Relaxed crystal structures

Fe2Si (P-3m1), relaxed in r2SCAN:
{"group": "P-3m1", "cell": {"a": 3.971, "c": 4.865}, "sites": [["Fe", "1a", 0, 0, 0], ["Fe", "1b", 0, 0, 0.5], ["Fe", "2d", "1/3", "2/3", 0.8062], ["Si", "2d", "1/3", "2/3", 0.3046]]}

Fe3Si (I4/mmm), relaxed in r2SCAN:
{"group": "I4/mmm", "cell": {"a": 3.571, "c": 14.488}, "sites": [["Si", "4e", 0, 0, 0.1287], ["Fe", "4c", 0, 0.5, 0], ["Fe", "4d", 0, 0.5, 0.25], ["Fe", "4e", 0, 0, 0.3786]]}
